Relaxed surfaces of Co3B (I4/mcm)

Miller indices refer to the conventional cell with roughly a = 4.9 Å, c = 12.6 Å. A slab's termination, or an adsorbate's site, needn't be the most stable one. Unless it was free, the lattice is the bulk crystal's, which may come from another functional.

A (001) slab (8 B and 24 Co atoms, net moment 31.8 μB), relaxed in RPBE:
32
Lattice="4.9533 0 0 0 4.9533 0 0 0 24.6726" pbc="T T F"
Co 3.33 0.853 7.039
Co 0.853 1.623 7.039
Co 4.1 3.33 7.039
Co 1.623 4.1 7.039
B 0 0 8.046
B 2.477 2.477 8.046
Co 1.648 0.829 9.162
Co 4.125 1.648 9.162
Co 0.829 3.305 9.162
Co 3.305 4.125 9.162
B 0 0 10.207
B 2.477 2.477 10.207
Co 3.317 0.84 11.316
Co 0.84 1.636 11.316
Co 4.113 3.317 11.316
Co 1.636 4.113 11.316
Co 1.636 0.84 13.356
Co 4.113 1.636 13.356
Co 0.84 3.317 13.356
Co 3.317 4.113 13.356
B 0 0 14.466
B 2.477 2.477 14.466
Co 3.305 0.829 15.511
Co 0.829 1.648 15.511
Co 4.125 3.305 15.511
Co 1.648 4.125 15.511
B 0 0 16.627
B 2.477 2.477 16.627
Co 1.623 0.853 17.634
Co 4.1 1.623 17.634
Co 0.853 3.33 17.634
Co 3.33 4.1 17.634

A (001) slab with N added as an adsorbate (16 B, 48 Co and 1 N atoms, net moment 60.7 μB), relaxed in RPBE with the first 32 atoms held:
65
Lattice="4.9533 4.9533 0 -4.9533 4.9533 0 0 0 24.6726" pbc="T T F"
Co 0.853 1.623 5.789
Co -0.853 3.33 5.789
Co -3.33 4.1 5.789
Co 1.623 4.1 5.789
Co -1.623 5.807 5.789
Co 3.33 5.807 5.789
Co 0.853 6.577 5.789
Co -0.853 8.283 5.789
B 0 0 6.796
B -2.477 2.477 6.796
B 2.477 2.477 6.796
B 0 4.953 6.796
Co -0.829 1.648 7.912
Co 0.829 3.305 7.912
Co -1.648 4.125 7.912
Co 3.305 4.125 7.912
Co -3.305 5.782 7.912
Co 1.648 5.782 7.912
Co -0.829 6.601 7.912
Co 0.829 8.258 7.912
B 0 0 8.957
B -2.477 2.477 8.957
B 2.477 2.477 8.957
B 0 4.953 8.957
Co 0.84 1.636 10.066
Co -0.84 3.317 10.066
Co -3.317 4.113 10.066
Co 1.636 4.113 10.066
Co -1.636 5.794 10.066
Co 3.317 5.794 10.066
Co 0.84 6.589 10.066
Co -0.84 8.27 10.066
Co -0.845 1.644 12.102
Co 0.833 3.322 12.102
Co -1.636 4.113 12.106
Co 3.311 4.119 12.106
Co -3.315 5.792 12.1
Co 1.631 5.799 12.115
Co -0.846 6.598 12.109
Co 0.832 8.276 12.109
B -2.481 2.494 13.222
B 2.468 2.488 13.227
B -0.017 4.957 13.222
B 4.941 4.962 13.227
Co 0.823 1.654 14.217
Co -0.841 3.317 14.278
Co -3.306 4.135 14.263
Co 1.62 4.142 14.256
Co -1.658 5.783 14.263
Co 3.288 5.81 14.256
Co 0.823 6.607 14.274
Co -0.838 8.268 14.262
B -0.009 0.056 15.344
B 2.421 2.485 15.344
B -2.469 2.49 15.421
B -0.013 4.945 15.421
Co 3.314 4.116 16.36
Co -1.701 4.177 16.376
Co 1.582 5.847 16.428
Co -0.895 6.611 16.359
Co 0.819 8.325 16.359
Co -0.946 1.549 16.488
Co 0.928 3.423 16.488
Co -3.478 5.955 16.493
N 0.397 2.08 17.473

A (001) slab with O added as an adsorbate (16 B, 48 Co and 1 O atoms, net moment 61.7 μB), relaxed in RPBE with the first 32 atoms held:
65
Lattice="4.9533 4.9533 0 -4.9533 4.9533 0 0 0 24.6726" pbc="T T F"
Co 0.853 1.623 5.789
Co -0.853 3.33 5.789
Co -3.33 4.1 5.789
Co 1.623 4.1 5.789
Co -1.623 5.807 5.789
Co 3.33 5.807 5.789
Co 0.853 6.577 5.789
Co -0.853 8.283 5.789
B 0 0 6.796
B -2.477 2.477 6.796
B 2.477 2.477 6.796
B 0 4.953 6.796
Co -0.829 1.648 7.912
Co 0.829 3.305 7.912
Co -1.648 4.125 7.912
Co 3.305 4.125 7.912
Co -3.305 5.782 7.912
Co 1.648 5.782 7.912
Co -0.829 6.601 7.912
Co 0.829 8.258 7.912
B 0 0 8.957
B -2.477 2.477 8.957
B 2.477 2.477 8.957
B 0 4.953 8.957
Co 0.84 1.636 10.066
Co -0.84 3.317 10.066
Co -3.317 4.113 10.066
Co 1.636 4.113 10.066
Co -1.636 5.794 10.066
Co 3.317 5.794 10.066
Co 0.84 6.589 10.066
Co -0.84 8.27 10.066
Co -0.85 1.647 12.107
Co 0.83 3.327 12.107
Co -1.641 4.118 12.1
Co 3.307 4.123 12.104
Co -3.32 5.797 12.104
Co 1.63 5.8 12.114
Co -0.85 6.601 12.108
Co 0.829 8.28 12.108
B -0.017 0.016 13.229
B -2.483 2.494 13.226
B 2.461 2.493 13.229
B -0.017 4.96 13.226
Co 0.816 1.66 14.234
Co -0.843 3.319 14.267
Co -3.311 4.143 14.258
Co 1.62 4.142 14.265
Co -1.667 5.788 14.258
Co 3.288 5.81 14.265
Co 0.814 6.616 14.262
Co -0.837 8.267 14.254
B -0.012 0.05 15.337
B 2.427 2.489 15.337
B -2.474 2.491 15.395
B -0.014 4.951 15.395
Co 3.315 4.115 16.349
Co -1.71 4.187 16.342
Co -0.886 6.612 16.35
Co 0.818 8.316 16.35
Co 1.603 5.827 16.391
Co -0.94 1.584 16.474
Co 0.893 3.417 16.474
Co -3.455 5.931 16.487
O 0.431 2.046 17.613
